Relaxed structures from a DFT study of these cases:
- a single Ir adatom on Co(0001)
- a 2-atom Ir cluster on Co(0001)
- a 3-atom Ir cluster on Co(0001)
- a 4-atom Ir cluster on Co(0001)
- a 5-atom Ir cluster on Co(0001)
- a 6-atom Ir cluster on Co(0001)

They can include metastable forms and reference structures, such as a clean host or a free molecule. Learned potentials proposed many of the starting structures, and made any amorphous part.

A slab (Co64Ir, net moment 112.6 μB), relaxed in RPBE with the first 32 atoms held:
65
Lattice="10.0624 0 0 5.0312 8.7143 0 0 0 25.014" pbc="T T F"
Co 0 0 2.042
Co 2.516 0 2.042
Co 5.031 0 2.042
Co 7.547 0 2.042
Co 1.258 2.179 2.042
Co 3.773 2.179 2.042
Co 6.289 2.179 2.042
Co 8.804 2.179 2.042
Co 2.516 4.357 2.042
Co 5.031 4.357 2.042
Co 7.547 4.357 2.042
Co 10.062 4.357 2.042
Co 3.773 6.536 2.042
Co 6.289 6.536 2.042
Co 8.804 6.536 2.042
Co 11.32 6.536 2.042
Co 2.516 1.452 4.087
Co 5.031 1.452 4.087
Co 7.547 1.452 4.087
Co 10.062 1.452 4.087
Co 3.773 3.631 4.087
Co 6.289 3.631 4.087
Co 8.804 3.631 4.087
Co 11.32 3.631 4.087
Co 5.031 5.81 4.087
Co 7.547 5.81 4.087
Co 10.062 5.81 4.087
Co 12.578 5.81 4.087
Co 6.289 7.988 4.087
Co 8.804 7.988 4.087
Co 11.32 7.988 4.087
Co 13.836 7.988 4.087
Co 2.516 0.001 6.165
Co 7.546 0 6.164
Co 10.062 0.003 6.179
Co 3.77 2.181 6.163
Co 6.292 2.181 6.163
Co 8.812 2.179 6.168
Co 11.313 2.179 6.168
Co 5.031 4.357 6.164
Co 7.551 4.364 6.168
Co 10.062 4.357 6.205
Co 12.574 4.364 6.168
Co 6.291 6.535 6.179
Co 8.801 6.529 6.168
Co 11.323 6.529 6.168
Co 13.834 6.535 6.179
Co 10.062 8.711 6.163
Co 2.528 1.444 8.122
Co 7.533 1.443 8.122
Co 5.03 1.452 8.122
Co 3.787 3.625 8.122
Co 6.274 3.625 8.122
Co 5.031 5.806 8.131
Co 6.292 7.99 8.131
Co 8.803 8.004 8.122
Co 11.321 8.004 8.122
Co 13.832 7.99 8.131
Co 10.062 1.451 8.16
Co 8.728 3.587 8.196
Co 11.396 3.588 8.196
Co 7.545 5.81 8.16
Co 12.579 5.811 8.16
Co 10.062 5.897 8.196
Ir 10.061 4.357 9.979

A slab (Co64Ir, net moment 118.7 μB), relaxed in r2SCAN+rVV10 with the first 32 atoms held:
65
Lattice="9.8556 0 0 4.9278 8.5352 0 0 0 24.5" pbc="T T F"
Co 0 0 2
Co 2.464 0 2
Co 4.928 0 2
Co 7.392 0 2
Co 1.232 2.134 2
Co 3.695 2.134 2
Co 6.16 2.134 2
Co 8.623 2.134 2
Co 2.464 4.268 2
Co 4.928 4.268 2
Co 7.392 4.268 2
Co 9.855 4.268 2
Co 3.695 6.402 2
Co 6.16 6.402 2
Co 8.623 6.402 2
Co 11.087 6.402 2
Co 2.464 1.422 4.003
Co 4.928 1.422 4.003
Co 7.392 1.422 4.003
Co 9.855 1.422 4.003
Co 3.695 3.556 4.003
Co 6.16 3.556 4.003
Co 8.623 3.556 4.003
Co 11.087 3.556 4.003
Co 4.928 5.691 4.003
Co 7.392 5.691 4.003
Co 9.855 5.691 4.003
Co 12.32 5.691 4.003
Co 6.16 7.824 4.003
Co 8.623 7.824 4.003
Co 11.087 7.824 4.003
Co 13.552 7.824 4.003
Co 0 0 6.08
Co 2.462 -0.001 6.059
Co 7.393 -0.001 6.059
Co 3.692 2.136 6.065
Co 6.164 2.136 6.065
Co 8.631 2.131 6.065
Co 11.08 2.131 6.064
Co 4.928 4.269 6.059
Co 7.392 4.276 6.065
Co 9.856 4.268 6.111
Co 12.319 4.276 6.065
Co 3.696 6.402 6.08
Co 6.16 6.402 6.08
Co 8.617 6.397 6.065
Co 11.094 6.397 6.065
Co 9.855 8.531 6.065
Co 2.477 1.411 7.983
Co 4.928 1.423 7.982
Co 7.379 1.411 7.983
Co 9.856 1.436 8.023
Co 8.554 3.516 8.046
Co 11.157 3.516 8.045
Co 3.712 3.551 7.983
Co 6.143 3.551 7.983
Co 4.928 5.688 7.991
Co 7.403 5.684 8.023
Co 12.308 5.684 8.023
Co 9.855 5.771 8.046
Co 6.162 7.826 7.991
Co 8.62 7.841 7.984
Co 11.091 7.841 7.983
Co 13.549 7.826 7.991
Ir 9.856 4.268 9.81

A slab (Co64Ir2, net moment 113.7 μB), relaxed in RPBE with the first 32 atoms held:
66
Lattice="10.0624 0 0 5.0312 8.7143 0 0 0 25.014" pbc="T T F"
Co 0 0 2.042
Co 2.516 0 2.042
Co 5.031 0 2.042
Co 7.547 0 2.042
Co 1.258 2.179 2.042
Co 3.773 2.179 2.042
Co 6.289 2.179 2.042
Co 8.804 2.179 2.042
Co 2.516 4.357 2.042
Co 5.031 4.357 2.042
Co 7.547 4.357 2.042
Co 10.062 4.357 2.042
Co 3.773 6.536 2.042
Co 6.289 6.536 2.042
Co 8.804 6.536 2.042
Co 11.32 6.536 2.042
Co 2.516 1.452 4.087
Co 5.031 1.452 4.087
Co 7.547 1.452 4.087
Co 10.062 1.452 4.087
Co 3.773 3.631 4.087
Co 6.289 3.631 4.087
Co 8.804 3.631 4.087
Co 11.32 3.631 4.087
Co 5.031 5.81 4.087
Co 7.547 5.81 4.087
Co 10.062 5.81 4.087
Co 12.578 5.81 4.087
Co 6.289 7.988 4.087
Co 8.804 7.988 4.087
Co 11.32 7.988 4.087
Co 13.836 7.988 4.087
Co 8.815 2.185 6.144
Co 0.017 0 6.17
Co 2.513 0.007 6.176
Co 5.031 0 6.165
Co 7.552 0 6.16
Co 3.769 2.187 6.167
Co 6.291 2.183 6.16
Co 11.318 2.177 6.19
Co 2.526 4.364 6.152
Co 5.037 4.363 6.169
Co 7.554 4.372 6.169
Co 10.06 4.356 6.191
Co 3.781 6.538 6.169
Co 6.3 6.542 6.188
Co 8.809 6.53 6.176
Co 11.325 6.528 6.167
Co 5.034 1.447 8.121
Co 7.51 1.431 8.113
Co 3.797 3.633 8.129
Co 6.279 3.627 8.121
Co 5.041 5.815 8.129
Co 12.591 5.829 8.129
Co 8.81 7.991 8.13
Co 11.317 7.993 8.122
Co 13.828 7.981 8.122
Co 2.58 1.444 8.196
Co 9.969 1.408 8.191
Co 8.718 3.572 8.188
Co 11.41 3.682 8.17
Co 7.561 5.814 8.171
Co 10.088 5.869 8.198
Co 6.3 7.998 8.172
Ir 11.231 2.1 10.046
Ir 9.948 4.316 10.044

A slab (Co64Ir2, net moment 113.8 μB), relaxed in RPBE with the first 32 atoms held:
66
Lattice="10.0624 0 0 5.0312 8.7143 0 0 0 25.014" pbc="T T F"
Co 0 0 2.042
Co 2.516 0 2.042
Co 5.031 0 2.042
Co 7.547 0 2.042
Co 1.258 2.179 2.042
Co 3.773 2.179 2.042
Co 6.289 2.179 2.042
Co 8.804 2.179 2.042
Co 2.516 4.357 2.042
Co 5.031 4.357 2.042
Co 7.547 4.357 2.042
Co 10.062 4.357 2.042
Co 3.773 6.536 2.042
Co 6.289 6.536 2.042
Co 8.804 6.536 2.042
Co 11.32 6.536 2.042
Co 2.516 1.452 4.087
Co 5.031 1.452 4.087
Co 7.547 1.452 4.087
Co 10.062 1.452 4.087
Co 3.773 3.631 4.087
Co 6.289 3.631 4.087
Co 8.804 3.631 4.087
Co 11.32 3.631 4.087
Co 5.031 5.81 4.087
Co 7.547 5.81 4.087
Co 10.062 5.81 4.087
Co 12.578 5.81 4.087
Co 6.289 7.988 4.087
Co 8.804 7.988 4.087
Co 11.32 7.988 4.087
Co 13.836 7.988 4.087
Co 2.52 4.32 6.13
Co 3.805 6.554 6.129
Co 11.292 6.557 6.131
Co 0.009 -0.001 6.171
Co 2.518 0.002 6.173
Co 3.775 2.181 6.184
Co 6.289 2.179 6.166
Co 8.806 2.18 6.167
Co 11.32 2.18 6.165
Co 5.023 4.362 6.18
Co 7.549 4.358 6.167
Co 10.071 4.362 6.193
Co 6.292 6.543 6.172
Co 8.804 6.535 6.164
Co 10.067 8.713 6.186
Co 12.577 8.705 6.18
Co 12.555 5.792 7.968
Co 2.513 1.45 8.134
Co 5.033 1.452 8.134
Co 7.543 1.46 8.127
Co 10.058 1.459 8.129
Co 6.294 3.625 8.126
Co 8.8 3.629 8.148
Co 7.548 5.803 8.129
Co 8.8 7.988 8.134
Co 3.776 3.626 8.189
Co 11.3 3.593 8.238
Co 5.085 5.776 8.208
Co 10.014 5.813 8.232
Co 6.287 7.987 8.154
Co 11.319 7.989 8.195
Co 13.835 8.056 8.204
Ir 11.514 5.21 10.044
Ir 13.725 6.482 10.004

A slab (Co64Ir2, net moment 109.5 μB), relaxed in RPBE with the first 32 atoms held:
66
Lattice="10.0624 0 0 5.0312 8.7143 0 0 0 25.014" pbc="T T F"
Co 0 0 2.042
Co 2.516 0 2.042
Co 5.031 0 2.042
Co 7.547 0 2.042
Co 1.258 2.179 2.042
Co 3.773 2.179 2.042
Co 6.289 2.179 2.042
Co 8.804 2.179 2.042
Co 2.516 4.357 2.042
Co 5.031 4.357 2.042
Co 7.547 4.357 2.042
Co 10.062 4.357 2.042
Co 3.773 6.536 2.042
Co 6.289 6.536 2.042
Co 8.804 6.536 2.042
Co 11.32 6.536 2.042
Co 2.516 1.452 4.087
Co 5.031 1.452 4.087
Co 7.547 1.452 4.087
Co 10.062 1.452 4.087
Co 3.773 3.631 4.087
Co 6.289 3.631 4.087
Co 8.804 3.631 4.087
Co 11.32 3.631 4.087
Co 5.031 5.81 4.087
Co 7.547 5.81 4.087
Co 10.062 5.81 4.087
Co 12.578 5.81 4.087
Co 6.289 7.988 4.087
Co 8.804 7.988 4.087
Co 11.32 7.988 4.087
Co 13.836 7.988 4.087
Co 0.001 0.001 6.18
Co 2.518 0.001 6.168
Co 7.546 0.001 6.168
Co 3.771 2.181 6.167
Co 6.293 2.181 6.167
Co 8.815 2.178 6.168
Co 11.312 2.178 6.168
Co 5.032 4.356 6.168
Co 7.551 4.366 6.168
Co 10.063 4.358 6.218
Co 12.576 4.366 6.168
Co 3.774 6.536 6.18
Co 6.29 6.536 6.18
Co 8.8 6.53 6.168
Co 11.327 6.53 6.168
Co 10.063 8.711 6.167
Co 2.527 1.443 8.124
Co 7.538 1.444 8.124
Co 5.032 1.453 8.12
Co 3.787 3.627 8.124
Co 6.277 3.628 8.124
Co 5.032 5.807 8.131
Co 6.292 7.99 8.131
Co 8.802 8.002 8.125
Co 11.323 8.002 8.124
Co 13.834 7.99 8.131
Co 10.064 1.459 8.158
Co 8.725 3.585 8.18
Co 11.401 3.584 8.179
Co 7.553 5.807 8.159
Co 12.573 5.806 8.159
Co 10.063 5.903 8.18
Ir 10.066 4.359 9.959
Ir 10.075 4.362 12.227

A slab (Co64Ir2, net moment 120.2 μB), relaxed in r2SCAN+rVV10 with the first 32 atoms held:
66
Lattice="9.8556 0 0 4.9278 8.5352 0 0 0 24.5" pbc="T T F"
Co 0 0 2
Co 2.464 0 2
Co 4.928 0 2
Co 7.392 0 2
Co 1.232 2.134 2
Co 3.695 2.134 2
Co 6.16 2.134 2
Co 8.623 2.134 2
Co 2.464 4.268 2
Co 4.928 4.268 2
Co 7.392 4.268 2
Co 9.855 4.268 2
Co 3.695 6.402 2
Co 6.16 6.402 2
Co 8.623 6.402 2
Co 11.087 6.402 2
Co 2.464 1.422 4.003
Co 4.928 1.422 4.003
Co 7.392 1.422 4.003
Co 9.855 1.422 4.003
Co 3.695 3.556 4.003
Co 6.16 3.556 4.003
Co 8.623 3.556 4.003
Co 11.087 3.556 4.003
Co 4.928 5.691 4.003
Co 7.392 5.691 4.003
Co 9.855 5.691 4.003
Co 12.32 5.691 4.003
Co 6.16 7.824 4.003
Co 8.623 7.824 4.003
Co 11.087 7.824 4.003
Co 13.552 7.824 4.003
Co 8.623 2.133 6.03
Co 2.458 0.002 6.066
Co 3.692 2.14 6.059
Co 6.159 2.141 6.059
Co 11.079 2.13 6.095
Co 2.47 4.271 6.05
Co 4.933 4.274 6.065
Co 7.391 4.286 6.067
Co 9.848 4.262 6.095
Co 3.704 6.403 6.065
Co 6.169 6.407 6.095
Co 8.622 6.396 6.066
Co 11.091 6.396 6.059
Co 4.943 8.526 6.068
Co 9.851 8.533 6.063
Co 12.325 8.531 6.059
Co 2.532 1.425 8.041
Co 4.935 1.414 7.985
Co 7.343 1.395 7.973
Co 9.757 1.396 8.034
Co 8.55 3.485 8.032
Co 3.714 3.557 7.986
Co 6.15 3.558 7.984
Co 11.179 3.609 8.046
Co 4.937 5.696 7.994
Co 7.416 5.694 8.041
Co 9.892 5.747 8.042
Co 12.328 5.705 7.986
Co 6.175 7.844 8.042
Co 8.622 7.823 7.989
Co 11.084 7.835 7.985
Co 13.548 7.815 7.985
Ir 10.998 2.016 9.874
Ir 9.708 4.246 9.874

A slab (Co64Ir2, net moment 115.5 μB), relaxed in r2SCAN+rVV10 with the first 32 atoms held:
66
Lattice="9.8556 0 0 4.9278 8.5352 0 0 0 24.5" pbc="T T F"
Co 0 0 2
Co 2.464 0 2
Co 4.928 0 2
Co 7.392 0 2
Co 1.232 2.134 2
Co 3.695 2.134 2
Co 6.16 2.134 2
Co 8.623 2.134 2
Co 2.464 4.268 2
Co 4.928 4.268 2
Co 7.392 4.268 2
Co 9.855 4.268 2
Co 3.695 6.402 2
Co 6.16 6.402 2
Co 8.623 6.402 2
Co 11.087 6.402 2
Co 2.464 1.422 4.003
Co 4.928 1.422 4.003
Co 7.392 1.422 4.003
Co 9.855 1.422 4.003
Co 3.695 3.556 4.003
Co 6.16 3.556 4.003
Co 8.623 3.556 4.003
Co 11.087 3.556 4.003
Co 4.928 5.691 4.003
Co 7.392 5.691 4.003
Co 9.855 5.691 4.003
Co 12.32 5.691 4.003
Co 6.16 7.824 4.003
Co 8.623 7.824 4.003
Co 11.087 7.824 4.003
Co 13.552 7.824 4.003
Co 2.463 0 6.062
Co 7.393 0 6.061
Co 3.69 2.138 6.063
Co 6.166 2.138 6.063
Co 8.633 2.129 6.063
Co 11.079 2.129 6.063
Co 4.928 4.269 6.061
Co 7.392 4.279 6.064
Co 9.856 4.268 6.115
Co 12.32 4.279 6.064
Co 3.698 6.402 6.078
Co 6.159 6.402 6.078
Co 8.614 6.398 6.063
Co 11.098 6.398 6.063
Co 4.928 8.534 6.078
Co 9.856 8.529 6.063
Co 2.478 1.411 7.986
Co 4.928 1.423 7.981
Co 7.379 1.41 7.985
Co 9.856 1.444 8.02
Co 8.551 3.514 8.039
Co 11.161 3.514 8.039
Co 3.714 3.552 7.986
Co 6.142 3.552 7.986
Co 4.928 5.689 7.992
Co 7.41 5.68 8.023
Co 12.302 5.68 8.023
Co 9.856 5.778 8.036
Co 6.161 7.825 7.992
Co 8.619 7.844 7.986
Co 11.093 7.844 7.986
Co 13.55 7.825 7.992
Ir 9.857 4.277 9.797
Ir 9.862 4.285 12.084

A slab (Co64Ir3, net moment 114.3 μB), relaxed in RPBE with the first 32 atoms held:
67
Lattice="10.0624 0 0 5.0312 8.7143 0 0 0 25.014" pbc="T T F"
Co 0 0 2.042
Co 2.516 0 2.042
Co 5.031 0 2.042
Co 7.547 0 2.042
Co 1.258 2.179 2.042
Co 3.773 2.179 2.042
Co 6.289 2.179 2.042
Co 8.804 2.179 2.042
Co 2.516 4.357 2.042
Co 5.031 4.357 2.042
Co 7.547 4.357 2.042
Co 10.062 4.357 2.042
Co 3.773 6.536 2.042
Co 6.289 6.536 2.042
Co 8.804 6.536 2.042
Co 11.32 6.536 2.042
Co 2.516 1.452 4.087
Co 5.031 1.452 4.087
Co 7.547 1.452 4.087
Co 10.062 1.452 4.087
Co 3.773 3.631 4.087
Co 6.289 3.631 4.087
Co 8.804 3.631 4.087
Co 11.32 3.631 4.087
Co 5.031 5.81 4.087
Co 7.547 5.81 4.087
Co 10.062 5.81 4.087
Co 12.578 5.81 4.087
Co 6.289 7.988 4.087
Co 8.804 7.988 4.087
Co 11.32 7.988 4.087
Co 13.836 7.988 4.087
Co 7.562 0.002 6.147
Co 1.266 2.185 6.146
Co 6.298 2.191 6.147
Co 10.072 4.362 6.146
Co 2.512 0.003 6.162
Co 5.035 0.002 6.152
Co 3.778 2.185 6.157
Co 8.804 2.179 6.185
Co 2.523 4.362 6.157
Co 5.041 4.373 6.175
Co 7.545 4.357 6.188
Co 3.792 6.537 6.176
Co 6.285 6.533 6.184
Co 8.805 6.531 6.162
Co 11.328 6.537 6.157
Co 5.03 8.713 6.188
Co 5.005 1.435 8.111
Co 2.538 1.453 8.123
Co 3.768 3.634 8.118
Co 11.343 3.644 8.108
Co 10.074 5.829 8.123
Co 12.578 5.803 8.118
Co 8.805 7.989 8.119
Co 11.292 7.974 8.111
Co 7.447 1.395 8.171
Co 10.155 1.494 8.176
Co 6.212 3.587 8.205
Co 8.887 3.69 8.177
Co 5.045 5.817 8.204
Co 7.571 5.858 8.197
Co 13.759 7.943 8.205
Co 6.343 7.985 8.197
Ir 8.688 2.111 10.04
Ir 7.44 4.326 10.092
Ir 15.014 8.638 10.093

A slab (Co64Ir3, net moment 114.7 μB), relaxed in RPBE with the first 32 atoms held:
67
Lattice="10.0624 0 0 5.0312 8.7143 0 0 0 25.014" pbc="T T F"
Co 0 0 2.042
Co 2.516 0 2.042
Co 5.031 0 2.042
Co 7.547 0 2.042
Co 1.258 2.179 2.042
Co 3.773 2.179 2.042
Co 6.289 2.179 2.042
Co 8.804 2.179 2.042
Co 2.516 4.357 2.042
Co 5.031 4.357 2.042
Co 7.547 4.357 2.042
Co 10.062 4.357 2.042
Co 3.773 6.536 2.042
Co 6.289 6.536 2.042
Co 8.804 6.536 2.042
Co 11.32 6.536 2.042
Co 2.516 1.452 4.087
Co 5.031 1.452 4.087
Co 7.547 1.452 4.087
Co 10.062 1.452 4.087
Co 3.773 3.631 4.087
Co 6.289 3.631 4.087
Co 8.804 3.631 4.087
Co 11.32 3.631 4.087
Co 5.031 5.81 4.087
Co 7.547 5.81 4.087
Co 10.062 5.81 4.087
Co 12.578 5.81 4.087
Co 6.289 7.988 4.087
Co 8.804 7.988 4.087
Co 11.32 7.988 4.087
Co 13.836 7.988 4.087
Co 0.028 0.016 6.119
Co 7.514 0.023 6.131
Co 8.791 2.19 6.143
Co 3.773 6.505 6.138
Co 2.513 0.008 6.162
Co 5.034 0 6.166
Co 1.274 2.182 6.182
Co 3.773 2.189 6.165
Co 6.287 2.187 6.173
Co 5.025 4.369 6.193
Co 7.539 4.364 6.166
Co 10.066 4.354 6.171
Co 12.573 4.352 6.179
Co 6.271 6.545 6.189
Co 8.805 6.534 6.16
Co 11.329 6.544 6.197
Co 13.798 7.986 7.978
Co 5.045 1.445 8.125
Co 9.979 1.507 8.137
Co 6.28 3.635 8.13
Co 8.787 3.65 8.123
Co 7.549 5.81 8.125
Co 10.062 5.805 8.144
Co 8.832 7.966 8.117
Co 2.599 1.406 8.206
Co 7.534 1.452 8.153
Co 3.769 3.62 8.16
Co 11.293 3.654 8.219
Co 5.02 5.813 8.216
Co 12.554 5.752 8.236
Co 6.35 7.954 8.214
Co 11.302 7.982 8.266
Ir 14.985 8.659 10.025
Ir 1.322 2.045 10.089
Ir 12.841 7.303 10.078

A slab (Co64Ir3, net moment 111.8 μB), relaxed in RPBE with the first 32 atoms held:
67
Lattice="10.0624 0 0 5.0312 8.7143 0 0 0 25.014" pbc="T T F"
Co 0 0 2.042
Co 2.516 0 2.042
Co 5.031 0 2.042
Co 7.547 0 2.042
Co 1.258 2.179 2.042
Co 3.773 2.179 2.042
Co 6.289 2.179 2.042
Co 8.804 2.179 2.042
Co 2.516 4.357 2.042
Co 5.031 4.357 2.042
Co 7.547 4.357 2.042
Co 10.062 4.357 2.042
Co 3.773 6.536 2.042
Co 6.289 6.536 2.042
Co 8.804 6.536 2.042
Co 11.32 6.536 2.042
Co 2.516 1.452 4.087
Co 5.031 1.452 4.087
Co 7.547 1.452 4.087
Co 10.062 1.452 4.087
Co 3.773 3.631 4.087
Co 6.289 3.631 4.087
Co 8.804 3.631 4.087
Co 11.32 3.631 4.087
Co 5.031 5.81 4.087
Co 7.547 5.81 4.087
Co 10.062 5.81 4.087
Co 12.578 5.81 4.087
Co 6.289 7.988 4.087
Co 8.804 7.988 4.087
Co 11.32 7.988 4.087
Co 13.836 7.988 4.087
Co 2.526 0.009 6.15
Co 7.539 0.009 6.149
Co 2.526 4.377 6.125
Co 7.539 4.377 6.125
Co 10.064 0.005 6.202
Co 1.257 2.172 6.163
Co 3.773 2.19 6.168
Co 6.292 2.19 6.167
Co 8.808 2.172 6.163
Co 5.033 4.376 6.171
Co 10.064 4.351 6.196
Co 3.784 6.545 6.176
Co 6.281 6.545 6.176
Co 8.815 6.526 6.179
Co 11.313 6.526 6.18
Co 10.064 8.712 6.164
Co 2.542 1.436 8.136
Co 5.032 1.448 8.119
Co 7.522 1.436 8.135
Co 3.799 3.644 8.118
Co 6.265 3.645 8.118
Co 8.683 3.637 8.138
Co 11.444 3.638 8.138
Co 7.546 5.806 8.128
Co 12.581 5.806 8.128
Co 8.83 7.961 8.123
Co 11.296 7.961 8.123
Co 10.063 1.524 8.238
Co 10.063 5.762 8.226
Co 5.032 5.852 8.191
Co 6.389 7.971 8.188
Co 13.738 7.971 8.188
Ir 10.063 3.357 9.996
Ir 5.032 8.579 10.006
Ir 10.063 1.62 11.615

A slab (Co64Ir3, net moment 120.6 μB), relaxed in r2SCAN+rVV10 with the first 32 atoms held:
67
Lattice="9.8556 0 0 4.9278 8.5352 0 0 0 24.5" pbc="T T F"
Co 0 0 2
Co 2.464 0 2
Co 4.928 0 2
Co 7.392 0 2
Co 1.232 2.134 2
Co 3.695 2.134 2
Co 6.16 2.134 2
Co 8.623 2.134 2
Co 2.464 4.268 2
Co 4.928 4.268 2
Co 7.392 4.268 2
Co 9.855 4.268 2
Co 3.695 6.402 2
Co 6.16 6.402 2
Co 8.623 6.402 2
Co 11.087 6.402 2
Co 2.464 1.422 4.003
Co 4.928 1.422 4.003
Co 7.392 1.422 4.003
Co 9.855 1.422 4.003
Co 3.695 3.556 4.003
Co 6.16 3.556 4.003
Co 8.623 3.556 4.003
Co 11.087 3.556 4.003
Co 4.928 5.691 4.003
Co 7.392 5.691 4.003
Co 9.855 5.691 4.003
Co 12.32 5.691 4.003
Co 6.16 7.824 4.003
Co 8.623 7.824 4.003
Co 11.087 7.824 4.003
Co 13.552 7.824 4.003
Co 1.238 2.136 6.048
Co 6.154 2.15 6.022
Co 9.86 4.272 6.048
Co 12.33 8.522 6.022
Co 2.464 0.001 6.054
Co 4.933 0.003 6.052
Co 9.847 0.003 6.096
Co 3.698 2.145 6.061
Co 8.622 2.133 6.08
Co 2.474 4.274 6.052
Co 4.934 4.289 6.096
Co 7.39 4.259 6.096
Co 3.717 6.396 6.096
Co 6.143 6.392 6.077
Co 8.625 6.401 6.054
Co 11.099 6.398 6.061
Co 7.284 1.36 7.945
Co 2.477 1.42 7.989
Co 4.889 1.409 7.969
Co 3.694 3.566 7.987
Co 11.111 3.57 7.957
Co 7.428 5.745 8.028
Co 9.859 5.703 7.989
Co 12.326 5.684 7.987
Co 6.225 7.828 8.029
Co 8.636 7.831 7.984
Co 11.056 7.797 7.969
Co 9.946 1.472 8.055
Co 6.099 3.496 8.078
Co 8.712 3.61 8.055
Co 4.97 5.714 8.147
Co 13.469 7.801 8.077
Ir 8.401 2.006 9.844
Ir 7.274 4.318 9.915
Ir 4.912 8.409 9.915

A slab (Co64Ir3, net moment 118.1 μB), relaxed in r2SCAN+rVV10 with the first 32 atoms held:
67
Lattice="9.8556 0 0 4.9278 8.5352 0 0 0 24.5" pbc="T T F"
Co 0 0 2
Co 2.464 0 2
Co 4.928 0 2
Co 7.392 0 2
Co 1.232 2.134 2
Co 3.695 2.134 2
Co 6.16 2.134 2
Co 8.623 2.134 2
Co 2.464 4.268 2
Co 4.928 4.268 2
Co 7.392 4.268 2
Co 9.855 4.268 2
Co 3.695 6.402 2
Co 6.16 6.402 2
Co 8.623 6.402 2
Co 11.087 6.402 2
Co 2.464 1.422 4.003
Co 4.928 1.422 4.003
Co 7.392 1.422 4.003
Co 9.855 1.422 4.003
Co 3.695 3.556 4.003
Co 6.16 3.556 4.003
Co 8.623 3.556 4.003
Co 11.087 3.556 4.003
Co 4.928 5.691 4.003
Co 7.392 5.691 4.003
Co 9.855 5.691 4.003
Co 12.32 5.691 4.003
Co 6.16 7.824 4.003
Co 8.623 7.824 4.003
Co 11.087 7.824 4.003
Co 13.552 7.824 4.003
Co 2.486 0.017 6.022
Co 7.37 0.017 6.021
Co 7.394 4.27 6.043
Co 12.317 4.271 6.043
Co 4.928 0.006 6.058
Co 8.635 2.118 6.095
Co 11.076 2.118 6.095
Co 3.694 2.153 6.069
Co 6.162 2.153 6.069
Co 4.928 4.289 6.088
Co 9.856 4.253 6.103
Co 3.709 6.388 6.086
Co 6.147 6.387 6.086
Co 8.629 6.393 6.072
Co 11.083 6.392 6.072
Co 4.928 8.517 6.055
Co 2.491 1.435 8.002
Co 4.928 1.43 7.977
Co 7.365 1.435 8.002
Co 3.719 3.581 7.992
Co 6.137 3.581 7.992
Co 7.392 5.684 8.004
Co 9.856 5.668 8.049
Co 12.319 5.684 8.004
Co 6.292 7.836 7.963
Co 8.651 7.808 7.976
Co 11.06 7.808 7.976
Co 13.419 7.837 7.963
Co 9.855 1.365 8.089
Co 8.549 3.584 8.053
Co 11.162 3.584 8.053
Co 4.928 5.751 8.185
Ir 4.928 7.891 9.802
Ir 9.856 2.938 9.87
Ir 9.861 1.108 11.379

A slab (Co64Ir4, net moment 114.8 μB), relaxed in RPBE with the first 32 atoms held:
68
Lattice="10.0624 0 0 5.0312 8.7143 0 0 0 25.014" pbc="T T F"
Co 0 0 2.042
Co 2.516 0 2.042
Co 5.031 0 2.042
Co 7.547 0 2.042
Co 1.258 2.179 2.042
Co 3.773 2.179 2.042
Co 6.289 2.179 2.042
Co 8.804 2.179 2.042
Co 2.516 4.357 2.042
Co 5.031 4.357 2.042
Co 7.547 4.357 2.042
Co 10.062 4.357 2.042
Co 3.773 6.536 2.042
Co 6.289 6.536 2.042
Co 8.804 6.536 2.042
Co 11.32 6.536 2.042
Co 2.516 1.452 4.087
Co 5.031 1.452 4.087
Co 7.547 1.452 4.087
Co 10.062 1.452 4.087
Co 3.773 3.631 4.087
Co 6.289 3.631 4.087
Co 8.804 3.631 4.087
Co 11.32 3.631 4.087
Co 5.031 5.81 4.087
Co 7.547 5.81 4.087
Co 10.062 5.81 4.087
Co 12.578 5.81 4.087
Co 6.289 7.988 4.087
Co 8.804 7.988 4.087
Co 11.32 7.988 4.087
Co 13.836 7.988 4.087
Co 1.264 2.176 6.109
Co 8.785 2.189 6.13
Co 10.044 4.371 6.13
Co 5.033 0 6.167
Co 7.556 0.006 6.183
Co 3.772 2.187 6.176
Co 6.291 2.184 6.179
Co 2.542 4.377 6.151
Co 5.028 4.36 6.186
Co 7.529 4.369 6.171
Co 6.287 6.539 6.187
Co 8.802 6.533 6.18
Co 11.32 6.527 6.184
Co 13.833 6.538 6.199
Co 5.029 8.683 6.151
Co 7.541 8.713 6.176
Co 10.077 1.412 8.03
Co 11.363 3.64 8.03
Co 5.048 1.443 8.142
Co 8.78 3.647 8.143
Co 8.822 7.98 8.142
Co 11.328 7.985 8.137
Co 2.549 1.435 8.202
Co 7.521 1.441 8.216
Co 3.795 3.621 8.239
Co 6.281 3.628 8.152
Co 5.032 5.81 8.154
Co 7.546 5.819 8.152
Co 10.06 5.839 8.216
Co 12.583 5.814 8.185
Co 6.308 7.976 8.239
Co 13.836 7.983 8.185
Ir 8.948 2.106 10.14
Ir 10.198 4.271 10.14
Ir 1.039 0.871 10.182
Ir 2.282 3.024 10.183
